Relaxed point defects in KCuP2S6 (I4/mcm)

Each is one defect in a periodic cell, named by the atoms that it adds and removes. Nearby atoms may have rearranged, and its site needn't be the most stable one. Unless it was free, the lattice is the bulk crystal's, which may come from another functional.

One S vacancy (Cu6K6P12S35, charge -2), loosely relaxed in r2SCAN:
59
Lattice="3.7857 -3.7857 -8.5708 -3.7857 3.7857 -8.5708 15.1428 7.5714 0" pbc="T T T"
P 7.639 3.852 -15.729
S 8.84 5.052 -14.664
S 6.489 2.7 -14.565
S 12.495 6.403 -14.626
S 2.722 1.235 -14.49
K 11.375 3.732 -13.048
Cu 7.676 3.896 -12.912
K 15.192 7.516 -12.933
Cu 11.362 7.585 -12.934
Cu 3.779 -0.007 -12.78
K 4.033 3.906 -12.674
S 8.971 2.838 -11.343
S 13.963 4.916 -11.292
S 6.625 5.189 -11.34
S 12.63 8.847 -11.346
S 2.508 -1.268 -11.179
S 1.253 2.723 -11.182
S 10.28 6.498 -11.175
S 4.817 1.035 -10.997
P 7.321 3.536 -10.229
P 15.119 3.768 -10.125
P 11.48 7.697 -10.145
P 0.128 3.914 -10.02
P 3.625 -0.15 -9.901
S 14.021 2.672 -8.666
S 16.213 4.862 -8.669
S 12.637 6.662 -8.684
S 10.445 8.855 -8.684
S 10.304 1.164 -8.592
S -0.979 2.811 -8.583
S 4.952 6.517 -8.592
S 4.648 -1.298 -8.488
S 2.478 0.875 -8.49
S 8.267 4.478 -8.532
S 1.215 5.001 -8.535
S 5.968 2.145 -7.638
P 15.116 3.768 -7.207
P 11.484 7.701 -7.24
P 0.107 3.894 -7.089
P 7.253 3.45 -6.985
P 3.71 -0.064 -6.926
S 10.288 6.504 -6.188
S 13.967 4.934 -6.056
S 12.62 8.834 -6.034
S 2.442 -1.333 -5.872
S 1.23 2.72 -5.92
S 8.735 2.61 -5.825
S 6.398 4.925 -5.825
K 11.312 3.806 -4.473
Cu 11.352 7.568 -4.414
K 15.083 7.626 -4.345
Cu 7.648 3.848 -4.225
K 3.904 4.029 -4.101
Cu 3.217 -0.57 -3.951
S 12.482 6.395 -2.718
S 2.723 1.253 -2.612
S 8.79 5.003 -2.581
S 6.429 2.64 -2.532
P 7.62 3.832 -1.449

One S vacancy (Cu6K6P12S35, charge -1, atomic moments summing to 0.7 μB), loosely relaxed in r2SCAN:
59
Lattice="3.7857 -3.7857 -8.5708 -3.7857 3.7857 -8.5708 15.1428 7.5714 0" pbc="T T T"
P 7.598 3.81 -15.677
S 8.779 4.99 -14.565
S 12.505 6.403 -14.621
S 2.689 1.207 -14.511
S 6.438 2.649 -14.536
K 11.367 3.743 -12.951
Cu 7.643 3.866 -12.861
K 15.181 7.518 -12.946
Cu 11.383 7.601 -12.939
Cu 3.786 -0.001 -12.81
K 3.908 3.817 -12.738
S 8.822 2.688 -11.252
S 13.977 4.933 -11.266
S 12.613 8.828 -11.315
S 2.558 -1.218 -11.174
S 1.229 2.7 -11.181
S 6.475 5.042 -11.247
S 10.271 6.487 -11.209
S 4.871 1.085 -11.063
P 7.453 3.667 -10.084
P 15.141 3.79 -10.106
P 11.458 7.673 -10.131
P 0.094 3.884 -10.023
P 3.689 -0.09 -9.927
S 14.048 2.695 -8.652
S 16.238 4.884 -8.653
S 12.589 6.613 -8.673
S 10.399 8.804 -8.673
S -1.011 2.778 -8.59
S 4.739 -1.209 -8.511
S 2.572 0.964 -8.513
S 10.29 1.13 -8.548
S 8.46 4.671 -8.527
S 1.18 4.967 -8.539
S 4.918 6.501 -8.548
S 6.18 2.377 -8.122
P 15.14 3.787 -7.194
P 11.455 7.671 -7.224
P 0.073 3.86 -7.103
P 3.792 0.015 -6.957
P 7.361 3.565 -7.05
S 13.971 4.939 -6.051
S 10.272 6.49 -6.128
S 12.6 8.814 -6.038
S 2.516 -1.26 -5.926
S 8.692 2.582 -5.865
S 1.206 2.687 -5.943
S 6.373 4.892 -5.865
K 11.319 3.799 -4.387
Cu 11.368 7.59 -4.387
K 15.086 7.614 -4.361
Cu 7.629 3.834 -4.23
K 3.82 3.901 -4.171
Cu 3.22 -0.559 -3.965
S 12.498 6.41 -2.696
S 2.695 1.233 -2.607
S 8.765 4.974 -2.564
S 6.423 2.634 -2.534
P 7.598 3.81 -1.422

One Cu vacancy (Cu5K6P12S36, charge -1), loosely relaxed in r2SCAN:
59
Lattice="3.7857 -3.7857 -8.5708 -3.7857 3.7857 -8.5708 15.1428 7.5714 0" pbc="T T T"
P 7.578 3.795 -15.676
S 2.638 1.16 -14.567
S 6.416 2.633 -14.542
S 8.748 4.963 -14.537
S 12.54 6.444 -14.534
Cu 3.791 -0.002 -12.875
K 0.038 0.135 -12.87
K 3.654 3.751 -12.86
Cu 7.567 3.786 -12.856
K 11.358 3.788 -12.851
Cu 11.351 7.569 -12.853
S 2.626 -1.15 -11.187
S 4.944 1.165 -11.184
S 8.711 2.61 -11.18
S 6.395 4.93 -11.179
S 14.002 4.965 -11.178
S 10.175 6.392 -11.163
S 12.503 8.716 -11.159
S 1.186 2.602 -11.131
P 0.001 3.79 -10.106
P 3.785 0.006 -10.005
P 7.54 3.757 -10.029
P 15.174 3.818 -10.028
P 11.343 7.558 -10.02
S 4.876 -1.089 -8.577
S 2.692 1.097 -8.575
S 10.281 1.114 -8.564
S -1.087 2.702 -8.594
S 6.438 2.656 -8.58
S 14.083 2.727 -8.565
S 8.631 4.846 -8.565
S 1.091 4.881 -8.596
S 16.277 4.921 -8.58
S 4.897 6.497 -8.564
S 12.433 6.46 -8.564
S 10.247 8.649 -8.564
P 0.003 3.793 -7.166
P 3.784 0.002 -7.079
P 7.532 3.747 -7.118
P 15.183 3.828 -7.12
P 11.35 7.565 -7.106
S 2.593 -1.186 -6.034
S 4.972 1.189 -6.03
S 1.156 2.64 -5.996
S 8.702 2.603 -5.964
S 6.391 4.917 -5.961
S 14.014 4.972 -5.965
S 10.18 6.397 -5.967
S 12.512 8.726 -5.97
K 0.132 0.042 -4.291
K 3.75 3.657 -4.295
Cu 7.586 3.796 -4.28
K 11.359 3.788 -4.294
Cu 11.358 7.575 -4.284
S 2.601 1.189 -2.564
S 6.428 2.644 -2.589
S 8.755 4.969 -2.59
S 12.534 6.432 -2.608
P 7.586 3.802 -1.448

One P vacancy (Cu6K6P11S36, charge -5), loosely relaxed in r2SCAN:
59
Lattice="3.7857 -3.7857 -8.5708 -3.7857 3.7857 -8.5708 15.1428 7.5714 0" pbc="T T T"
P 7.567 3.78 -15.649
S 2.637 1.151 -14.875
S 6.374 2.586 -14.59
S 8.74 4.952 -14.539
S 12.481 6.37 -14.307
Cu 3.785 0.001 -13.109
Cu 7.524 3.727 -12.861
K 3.877 3.74 -12.803
K 15.189 7.487 -12.816
K 11.356 3.786 -12.71
Cu 11.154 7.383 -12.697
S 1.131 2.654 -11.641
S 2.647 -1.135 -11.465
S 4.926 1.135 -11.467
S 6.404 4.938 -11.25
S 8.727 2.607 -11.248
S 13.986 4.964 -11.249
S 12.437 8.651 -11.17
S 10.084 6.302 -10.957
P 0.001 3.783 -10.46
P 7.104 3.314 -10.13
P 15.61 4.258 -10.131
P 3.788 0 -10.049
P 11.32 7.535 -9.965
S 4.939 -1.158 -8.935
S 2.634 1.152 -8.932
S -1.078 2.706 -8.941
S 1.08 4.863 -8.942
S 10.254 1.111 -8.523
S 14.535 3.181 -8.504
S 8.179 4.392 -8.505
S 4.898 6.466 -8.523
S 12.459 6.46 -8.525
S 10.248 8.677 -8.526
S 5.905 2.118 -7.51
S 16.808 5.456 -7.51
P 0.001 3.785 -7.441
P 11.362 7.578 -7.079
P 7.311 3.522 -6.851
P 15.403 4.051 -6.849
S 1.151 2.632 -6.304
S 10.188 6.406 -5.969
S 12.556 8.77 -6.019
S 8.778 2.653 -5.741
S 13.934 4.918 -5.74
S 6.447 4.987 -5.735
S 2.259 -1.519 -5.566
S 5.309 1.516 -5.567
Cu 3.777 0.005 -5.13
Cu 11.404 7.629 -4.291
K 3.74 3.867 -4.243
K 15.052 7.616 -4.23
K 11.356 3.785 -4.148
Cu 7.775 3.974 -4.125
S 2.657 1.127 -3.072
S 12.524 6.418 -2.68
S 6.493 2.705 -2.598
S 8.843 5.054 -2.384
P 7.608 3.82 -1.391

One P vacancy (Cu6K6P11S36, charge -3), loosely relaxed in r2SCAN:
59
Lattice="3.7857 -3.7857 -8.5708 -3.7857 3.7857 -8.5708 15.1428 7.5714 0" pbc="T T T"
P 7.765 3.868 -15.653
S 2.588 1.213 -14.704
S 6.576 2.666 -14.541
S 12.457 6.272 -14.478
S 8.867 4.994 -14.387
Cu 3.73 0.054 -12.952
K 4.008 3.658 -13.01
K 15.263 7.361 -13.025
Cu 7.66 3.796 -12.775
K 11.394 3.74 -12.673
Cu 11.429 7.596 -12.699
S 12.955 9.094 -12.049
S 2.615 -1.136 -11.276
S 4.927 1.158 -11.264
S 10.24 6.371 -11.179
S 8.722 2.543 -11.08
S 1.233 2.554 -11.146
S 6.419 4.872 -11.087
S 14.059 4.935 -11.089
P 3.551 0.227 -10.07
P -0.038 3.833 -10.111
P 11.444 7.556 -10.015
P 7.59 3.731 -9.93
P 15.2 3.763 -9.935
S 2.146 1.633 -9.391
S -1.122 2.714 -8.693
S 1.087 4.918 -8.697
S 14.072 2.63 -8.552
S 8.722 4.862 -8.55
S 10.479 1.206 -8.447
S 6.526 2.672 -8.424
S 16.259 4.824 -8.428
S 12.317 6.236 -8.443
S 5.127 6.602 -8.44
S 10.138 8.454 -8.445
S 4.098 -0.332 -8.282
P -0.02 3.819 -7.21
P 11.265 7.382 -7.084
P 15.13 3.693 -7.019
P 7.663 3.8 -7.017
S 1.135 2.661 -6.079
S 12.47 8.569 -5.971
S 8.873 2.685 -5.912
S 13.933 4.819 -5.909
S 6.541 4.995 -5.901
S 10.14 6.277 -5.819
S 2.362 -1.501 -5.319
S 5.294 1.409 -5.319
Cu 3.633 0.148 -4.73
K -0.104 0.113 -4.354
K 3.681 3.884 -4.355
Cu 11.347 7.475 -4.208
Cu 7.538 3.713 -4.118
K 11.407 3.751 -4.116
S 6.051 2.176 -3.48
S 2.677 1.115 -2.763
S 8.779 4.897 -2.607
S 12.6 6.416 -2.514
P 7.595 3.688 -1.445

One P vacancy (Cu6K6P11S36, charge -4, atomic moments summing to 0.5 μB), loosely relaxed in r2SCAN:
59
Lattice="3.7857 -3.7857 -8.5708 -3.7857 3.7857 -8.5708 15.1428 7.5714 0" pbc="T T T"
P 7.771 3.878 -15.632
S 2.591 1.202 -14.665
S 6.585 2.677 -14.524
S 12.457 6.274 -14.478
S 8.876 5.011 -14.373
K 3.974 3.631 -13.024
K 15.293 7.392 -13.032
Cu 3.728 0.047 -12.934
Cu 7.658 3.803 -12.764
K 11.392 3.74 -12.678
Cu 11.433 7.6 -12.689
S 12.965 9.114 -12.111
S 2.609 -1.14 -11.253
S 4.924 1.166 -11.252
S 1.254 2.53 -11.181
S 10.238 6.365 -11.183
S 8.714 2.539 -11.079
S 6.41 4.867 -11.08
S 14.068 4.945 -11.086
P 3.552 0.229 -10.05
P -0.032 3.82 -10.103
P 11.447 7.554 -10.021
P 7.582 3.723 -9.92
P 15.208 3.773 -9.923
S 2.139 1.643 -9.393
S -1.187 2.687 -8.669
S 1.105 4.974 -8.671
S 14.066 2.631 -8.554
S 8.726 4.863 -8.551
S 10.499 1.216 -8.437
S 6.512 2.648 -8.415
S 16.284 4.844 -8.419
S 12.301 6.23 -8.432
S 5.135 6.626 -8.427
S 10.136 8.434 -8.436
S 4.152 -0.374 -8.3
P -0.028 3.819 -7.229
P 11.261 7.375 -7.063
P 15.139 3.703 -7.023
P 7.655 3.791 -7.019
S 1.126 2.663 -6.058
S 12.461 8.559 -5.952
S 8.871 2.685 -5.906
S 13.937 4.82 -5.907
S 6.539 4.993 -5.901
S 10.13 6.264 -5.807
S 2.347 -1.508 -5.378
S 5.292 1.426 -5.373
Cu 3.636 0.142 -4.788
K -0.074 0.157 -4.35
K 3.639 3.857 -4.347
Cu 11.344 7.47 -4.196
Cu 7.535 3.712 -4.112
K 11.41 3.753 -4.111
S 6.031 2.169 -3.537
S 2.695 1.091 -2.804
S 8.782 4.903 -2.611
S 12.608 6.424 -2.509
P 7.597 3.691 -1.449

One P vacancy (Cu6K6P11S36, charge -2, atomic moments summing to 0.7 μB), loosely relaxed in r2SCAN:
59
Lattice="3.7857 -3.7857 -8.5708 -3.7857 3.7857 -8.5708 15.1428 7.5714 0" pbc="T T T"
P 7.768 3.87 -15.642
S 2.579 1.215 -14.674
S 6.576 2.664 -14.54
S 12.463 6.259 -14.519
S 8.872 4.999 -14.388
K 4.039 3.648 -13.021
K 15.282 7.325 -13.037
Cu 3.72 0.058 -12.932
Cu 7.661 3.801 -12.778
Cu 11.517 7.59 -12.764
K 11.393 3.725 -12.672
S 12.986 9.124 -12.098
S 2.61 -1.127 -11.242
S 4.909 1.169 -11.241
S 10.306 6.414 -11.206
S 1.237 2.547 -11.081
S 8.733 2.553 -11.091
S 6.418 4.883 -11.096
S 14.051 4.94 -11.102
P -0.044 3.831 -10.063
P 3.547 0.233 -10.04
P 7.59 3.736 -9.951
P 15.192 3.766 -9.953
P 11.477 7.567 -9.98
S 2.146 1.636 -9.343
S -1.139 2.715 -8.655
S 1.075 4.927 -8.658
S 14.053 2.644 -8.566
S 8.714 4.872 -8.563
S 10.485 1.2 -8.452
S 6.532 2.666 -8.455
S 16.26 4.821 -8.455
S 10.151 8.446 -8.451
S 12.327 6.235 -8.44
S 5.124 6.597 -8.437
S 4.098 -0.317 -8.249
P -0.031 3.821 -7.179
P 15.129 3.691 -7.051
P 7.665 3.794 -7.05
P 11.267 7.375 -7.073
S 1.126 2.66 -6.054
S 8.884 2.673 -5.95
S 12.477 8.564 -5.971
S 13.966 4.83 -5.913
S 6.53 4.959 -5.91
S 10.14 6.271 -5.819
S 2.374 -1.468 -5.324
S 5.263 1.412 -5.323
Cu 3.572 0.22 -4.763
K -0.141 0.147 -4.313
K 3.638 3.924 -4.314
Cu 7.557 3.621 -4.193
Cu 11.349 7.472 -4.209
K 11.42 3.751 -4.114
S 6.022 2.155 -3.524
S 2.67 1.116 -2.722
S 8.736 4.831 -2.635
S 12.591 6.405 -2.518
P 7.582 3.66 -1.41

One interstitial S atom (Cu6K6P12S37, charge -2), loosely relaxed in r2SCAN:
61
Lattice="3.7857 -3.7857 -8.5708 -3.7857 3.7857 -8.5708 15.1428 7.5714 0" pbc="T T T"
P 7.595 3.992 -15.742
S 8.821 5.163 -14.666
S 2.695 1.109 -14.562
S 6.371 2.938 -14.585
S 12.516 6.447 -14.557
Cu 3.752 -0.11 -12.851
K 0.053 -0.049 -12.91
Cu 7.701 3.861 -12.926
K 11.488 3.947 -12.882
Cu 11.322 7.584 -12.869
K 3.906 3.843 -12.614
S 9.083 2.939 -11.352
S 6.548 5.065 -11.324
S 2.535 -1.32 -11.2
S 14.042 4.97 -11.22
S 12.598 8.752 -11.224
S 4.879 0.976 -11.119
S 1.137 2.468 -11.148
S 10.192 6.49 -11.144
P 7.496 3.605 -10.171
P 15.165 3.78 -10.063
P 11.406 7.63 -10.062
P 3.721 -0.214 -10.005
P -0.016 3.658 -10.024
S 10.338 1.301 -8.666
S 4.799 -1.405 -8.618
S -1.155 2.594 -8.584
S 14.045 2.697 -8.61
S 1.126 4.686 -8.581
S 8.44 4.785 -8.574
S 16.249 4.88 -8.597
S 12.512 6.533 -8.609
S 4.925 6.612 -8.572
S 10.376 8.775 -8.593
S 2.688 0.847 -8.515
S 5.524 3.157 -8.144
P 3.8 -0.307 -7.094
P -0.001 3.646 -7.11
P 15.133 3.796 -7.15
P 7.241 3.944 -7.092
P 11.429 7.628 -7.15
S 3.941 3.657 -7.028
S 8.376 2.594 -6.052
S 2.524 -1.409 -5.986
S 13.97 4.95 -5.995
S 10.229 6.488 -6.041
S 12.616 8.751 -5.984
S 5.055 0.664 -5.933
S 1.095 2.473 -5.937
S 6.556 5.314 -5.796
K 11.192 3.742 -4.486
Cu 3.723 -0.223 -4.286
Cu 7.598 3.862 -4.285
Cu 11.392 7.546 -4.324
K 15.163 7.507 -4.278
K 3.967 4.081 -4.002
S 2.683 1.066 -2.645
S 6.476 2.712 -2.56
S 8.851 5.019 -2.641
S 12.517 6.381 -2.64
P 7.661 3.907 -1.467

One interstitial S atom (Cu6K6P12S37, charge -1, atomic moments summing to 0.7 μB), loosely relaxed in r2SCAN:
61
Lattice="3.7857 -3.7857 -8.5708 -3.7857 3.7857 -8.5708 15.1428 7.5714 0" pbc="T T T"
P 7.613 3.994 -15.844
S 6.422 2.818 -14.744
S 8.769 5.127 -14.662
S 12.533 6.405 -14.528
S 2.657 1.144 -14.406
Cu 7.588 3.889 -13.013
K 11.392 3.933 -12.872
Cu 11.4 7.616 -12.852
Cu 3.812 -0.078 -12.742
K 3.825 3.818 -12.705
K 15.197 7.492 -12.745
S 8.854 2.747 -11.455
S 6.452 5.046 -11.361
S 14.022 4.931 -11.168
S 12.595 8.782 -11.174
S 2.601 -1.343 -11.119
S 10.224 6.493 -11.15
S 4.883 1.005 -10.975
S 1.16 2.562 -11.011
P 7.453 3.639 -10.241
P 15.18 3.759 -10.032
P 11.411 7.634 -10.027
P 3.718 -0.207 -9.895
P -0.03 3.755 -9.935
S 10.311 1.325 -8.722
S 8.534 4.736 -8.701
S 5.004 6.783 -8.721
S 14.077 2.659 -8.591
S 16.268 4.841 -8.562
S 12.513 6.544 -8.571
S 10.353 8.755 -8.565
S -1.138 2.675 -8.467
S 1.023 4.897 -8.495
S 4.814 -1.317 -8.447
S 2.512 0.736 -8.434
S 5.911 2.675 -8.101
S 4.258 3.668 -7.881
P 15.154 3.755 -7.121
P 7.475 3.884 -7.111
P 11.416 7.629 -7.114
P 3.675 -0.279 -6.979
P -0.018 3.77 -7.028
S 8.65 2.637 -6.043
S 13.985 4.915 -5.983
S 6.575 5.245 -5.964
S 10.222 6.472 -6.011
S 2.49 -1.462 -5.861
S 1.163 2.615 -5.897
S 12.582 8.765 -5.939
S 4.792 0.82 -5.756
K 3.899 3.913 -4.529
Cu 7.563 3.822 -4.364
K 11.308 3.803 -4.389
Cu 11.376 7.542 -4.289
K 15.144 7.53 -4.291
Cu 3.592 -0.342 -4.127
S 8.782 5.113 -2.762
S 6.421 2.769 -2.631
S 12.541 6.383 -2.618
S 2.627 1.117 -2.54
P 7.618 3.993 -1.585

One interstitial Cu atom (Cu7K6P12S36, charge +1), relaxed in r2SCAN:
61
Lattice="3.7857 -3.7857 -8.5708 -3.7857 3.7857 -8.5708 15.1428 7.5714 0" pbc="T T T"
P 7.867 3.379 -15.791
S 6.854 1.952 -14.686
S 2.39 1.166 -14.607
S 8.867 4.606 -14.598
S 12.499 6.41 -14.585
K 3.696 3.778 -13.23
Cu 3.638 0.144 -12.87
Cu 7.733 3.292 -12.949
K 11.51 3.77 -12.884
Cu 11.35 7.577 -12.903
K 15.005 7.629 -12.899
S 6.632 4.76 -11.417
S 0.91 2.75 -11.306
S 4.737 1.472 -11.243
S 9.066 2.595 -11.16
S 13.99 4.956 -11.193
S 10.216 6.348 -11.223
S 12.432 8.767 -11.198
S 2.498 -0.934 -11.108
K 7.501 -0.056 -11.041
P 7.804 3.771 -10.146
P 11.321 7.552 -10.059
P 3.596 0.342 -10.041
P -0.279 3.733 -10.042
P 15.134 3.786 -10.048
S 5.192 6.229 -8.762
S 6.662 2.686 -8.698
S 8.831 4.908 -8.667
S 10.418 0.671 -8.564
S 2.475 1.497 -8.632
S -1.239 2.569 -8.557
S 14.033 2.677 -8.611
S 0.843 4.865 -8.639
S 16.218 4.884 -8.591
S 12.451 6.496 -8.606
S 10.175 8.591 -8.607
S 4.747 -0.609 -8.522
P 7.792 3.736 -7.241
P 15.121 3.775 -7.159
P 11.314 7.546 -7.157
P 3.544 0.464 -7.138
P -0.208 3.773 -7.135
Cu 4.493 3.978 -6.225
S 8.917 2.565 -6.082
S 6.593 4.866 -6.051
S 2.524 -0.801 -5.995
S 13.958 4.93 -6.016
S 10.211 6.327 -6.004
S 12.406 8.76 -5.996
S 4.628 1.74 -5.92
S 1.006 2.74 -5.942
Cu 7.715 3.646 -4.37
K 14.953 7.622 -4.364
Cu 3.566 0.399 -4.259
K 11.463 3.728 -4.344
Cu 11.321 7.532 -4.303
S 6.603 2.393 -2.716
S 8.828 4.82 -2.648
S 12.502 6.408 -2.619
S 2.196 1.068 -2.495
P 7.764 3.538 -1.551

One interstitial P atom (Cu6K6P13S36, charge +1), loosely relaxed in r2SCAN:
61
Lattice="3.7857 -3.7857 -8.5708 -3.7857 3.7857 -8.5708 15.1428 7.5714 0" pbc="T T T"
P 7.885 3.84 -15.871
S 2.525 1.058 -14.582
S 6.968 2.393 -14.64
S 8.854 5.051 -14.625
S 12.493 6.438 -14.585
K 3.764 3.662 -13.1
Cu 7.791 3.818 -12.953
Cu 11.33 7.589 -12.898
K 15.082 7.559 -12.894
Cu 3.737 0.013 -12.84
K 11.405 3.886 -12.84
S 6.453 4.949 -11.39
S 4.78 1.292 -11.154
S 1.114 2.544 -11.192
S 8.822 2.702 -11.182
S 13.989 5.007 -11.197
S 10.123 6.418 -11.22
S 12.46 8.721 -11.189
S 2.555 -1.116 -11.144
P 15.159 3.849 -10.064
P 7.599 3.897 -10.136
P 11.29 7.568 -10.052
P 3.673 0.077 -9.993
P -0.097 3.586 -10
S 10.401 1.034 -8.678
S 6.42 2.843 -8.699
S 8.642 5.038 -8.69
S 5.237 6.627 -8.741
S 4.831 -0.997 -8.577
S 14.05 2.749 -8.636
S 0.981 4.751 -8.587
S 16.252 4.925 -8.595
S 12.356 6.454 -8.596
S 10.184 8.657 -8.606
S 2.597 1.154 -8.518
S -1.095 2.453 -8.513
P 7.567 3.854 -7.264
P 15.14 3.825 -7.165
P 11.273 7.567 -7.151
P 3.715 0.046 -7.094
P -0.066 3.663 -7.095
P 4.19 4.258 -6.374
S 8.757 2.719 -6.115
S 2.59 -1.159 -5.968
S 13.976 4.975 -6.017
S 10.1 6.411 -5.995
S 12.437 8.718 -5.999
S 4.874 1.204 -5.926
S 1.165 2.651 -5.896
S 6.152 4.639 -5.764
K 11.402 3.879 -4.366
K 15.062 7.575 -4.364
Cu 3.747 0.027 -4.259
Cu 7.576 3.404 -4.324
Cu 11.283 7.559 -4.307
K 3.716 3.622 -3.114
S 8.695 4.941 -2.828
S 12.515 6.462 -2.639
S 2.421 0.884 -2.534
S 6.597 2.385 -2.529
P 7.712 3.75 -1.583

S in place of one K atom (Cu6K5P12S37, charge -1), relaxed in r2SCAN:
60
Lattice="3.7857 -3.7857 -8.5708 -3.7857 3.7857 -8.5708 15.1428 7.5714 0" pbc="T T T"
P 7.573 3.771 -15.679
S 12.338 5.855 -14.966
S 2.618 1.185 -14.502
S 6.4 2.622 -14.535
S 8.748 4.926 -14.549
S 13.321 6.755 -13.47
Cu 7.582 3.783 -12.853
Cu 3.786 0.054 -12.829
K 3.744 3.76 -12.831
Cu 11.537 7.922 -12.774
K 11.449 3.861 -12.651
S 5.015 1.234 -11.154
S 8.735 2.634 -11.164
S 6.423 4.948 -11.179
S 14.119 5.004 -11.243
S 10.245 6.471 -11.219
S 2.643 -1.052 -11.126
S 1.119 2.62 -11.149
S 12.548 8.891 -10.972
P 15.162 3.757 -10.104
P 3.837 0.076 -10.002
P 0.022 3.816 -10.005
P 7.573 3.794 -10.016
P 11.382 7.595 -10.017
S 13.935 2.649 -8.708
S 10.282 1.082 -8.579
S 2.765 1.202 -8.554
S 6.469 2.71 -8.557
S 16.218 4.782 -8.559
S 1.117 4.939 -8.56
S 8.677 4.897 -8.577
S 12.422 6.431 -8.585
S 4.876 6.451 -8.565
S 10.198 8.584 -8.581
S 4.946 -0.993 -8.541
S -1.072 2.761 -8.52
P 15.038 3.636 -7.259
P 3.822 0.082 -7.087
P 7.584 3.805 -7.112
P 0.019 3.868 -7.081
P 11.335 7.534 -7.121
S 2.686 -1.116 -5.982
S 8.742 2.628 -5.98
S 6.454 4.979 -5.952
S 10.175 6.355 -5.969
S 12.481 8.708 -6.006
S 4.988 1.244 -5.928
S 1.197 2.706 -5.947
S 14.085 4.773 -5.913
Cu 3.79 0.001 -4.265
K 0.007 0.086 -4.314
K 3.783 3.794 -4.262
Cu 7.579 3.768 -4.295
K 11.4 3.782 -4.305
Cu 11.405 7.517 -4.307
S 2.641 1.193 -2.579
S 6.418 2.617 -2.61
S 8.764 4.908 -2.608
S 12.561 6.358 -2.626
P 7.586 3.763 -1.457

S in place of one K atom (Cu6K5P12S37, charge -3), loosely relaxed in r2SCAN:
60
Lattice="3.7857 -3.7857 -8.5708 -3.7857 3.7857 -8.5708 15.1428 7.5714 0" pbc="T T T"
P 7.644 3.8 -15.582
S 2.431 0.958 -14.647
S 8.835 4.962 -14.466
S 12.51 6.41 -14.461
S 6.489 2.683 -14.398
Cu 3.734 -0.034 -13.006
K 3.501 3.571 -13.043
Cu 7.668 3.81 -12.761
K 11.44 3.792 -12.785
Cu 11.481 7.408 -12.691
S -0.346 0.527 -12.497
S 0.852 2.061 -11.79
S 12.991 8.552 -11.481
S 5.01 1.259 -11.356
S 2.713 -1.143 -11.24
S 10.116 6.344 -11.166
S 8.804 2.608 -11.105
S 6.464 4.923 -11.094
S 13.957 4.856 -11.083
P 0.431 3.982 -10.263
P 3.855 0.095 -10.193
P 15.097 3.7 -9.957
P 7.639 3.769 -9.96
P 11.085 7.772 -10.007
S 2.755 1.291 -8.822
S -0.696 2.767 -8.833
S 4.961 -0.896 -8.67
S 12.272 6.624 -8.565
S 10.36 1.105 -8.489
S 14.01 2.623 -8.478
S 6.5 2.66 -8.547
S 8.75 4.819 -8.473
S 16.203 4.798 -8.522
S 4.928 6.468 -8.473
S 0.957 5.4 -8.41
S 9.668 8.263 -8.286
P 3.782 0.21 -7.293
P 0.053 3.968 -7.285
P 7.603 3.719 -7.066
P 11.094 7.447 -7.051
P 15.12 3.738 -7.02
S 2.609 -0.947 -6.204
S 4.947 1.351 -6.107
S 1.255 2.804 -6.115
S 8.703 2.518 -5.895
S 6.457 4.887 -5.904
S 13.967 4.933 -5.925
S 12.185 8.697 -5.924
S 10.163 6.107 -5.818
Cu 3.737 0.022 -4.408
K 0.107 -0.028 -4.265
K 3.78 3.777 -4.311
Cu 7.617 3.743 -4.216
K 11.444 3.739 -4.198
Cu 11.292 7.461 -4.203
S 2.773 1.256 -2.736
S 6.47 2.61 -2.515
S 8.804 4.91 -2.539
S 12.514 6.338 -2.507
P 7.637 3.766 -1.381

S in place of one K atom (Cu6K5P12S37, charge -2, atomic moments summing to 0.7 μB), loosely relaxed in r2SCAN:
60
Lattice="3.7857 -3.7857 -8.5708 -3.7857 3.7857 -8.5708 15.1428 7.5714 0" pbc="T T T"
P 7.637 3.797 -15.6
S 2.443 0.983 -14.612
S 8.83 4.952 -14.479
S 12.541 6.303 -14.512
S 6.475 2.681 -14.417
Cu 3.764 0.008 -12.964
K 3.577 3.607 -13.006
Cu 7.652 3.82 -12.772
Cu 11.495 7.362 -12.751
K 11.415 3.765 -12.749
S -0.283 0.545 -12.413
S 0.875 2.103 -11.854
S 13.032 8.591 -11.665
S 5.026 1.229 -11.3
S 2.691 -1.124 -11.228
S 10.116 6.352 -11.198
S 8.781 2.6 -11.114
S 6.44 4.914 -11.102
S 13.987 4.859 -11.093
P 3.852 0.074 -10.152
P 0.452 4.161 -10.16
P 15.121 3.683 -9.974
P 7.615 3.757 -9.97
P 11.073 7.693 -9.957
S 2.773 1.29 -8.778
S -0.671 2.819 -8.84
S 4.9 -0.972 -8.624
S 10.349 1.112 -8.497
S 14.022 2.601 -8.502
S 6.5 2.653 -8.535
S 8.725 4.81 -8.485
S 16.228 4.76 -8.527
S 4.925 6.455 -8.479
S 12.246 6.496 -8.539
S 0.943 5.441 -8.397
S 9.737 8.308 -8.344
P 3.755 0.177 -7.259
P 0.041 3.969 -7.253
P 7.598 3.719 -7.059
P 11.115 7.424 -7.05
P 15.156 3.674 -7.045
S 2.501 -0.915 -6.182
S 4.928 1.282 -6.06
S 1.259 2.828 -6.101
S 12.223 8.68 -5.958
S 8.71 2.526 -5.893
S 6.457 4.891 -5.901
S 14.042 4.86 -5.892
S 10.123 6.144 -5.828
K 0.017 0.113 -4.368
Cu 3.612 0.055 -4.378
K 3.81 3.819 -4.336
Cu 7.609 3.738 -4.212
K 11.422 3.726 -4.233
Cu 11.309 7.475 -4.216
S 2.799 1.354 -2.703
S 6.453 2.609 -2.509
S 8.8 4.899 -2.539
S 12.525 6.322 -2.542
P 7.63 3.763 -1.375
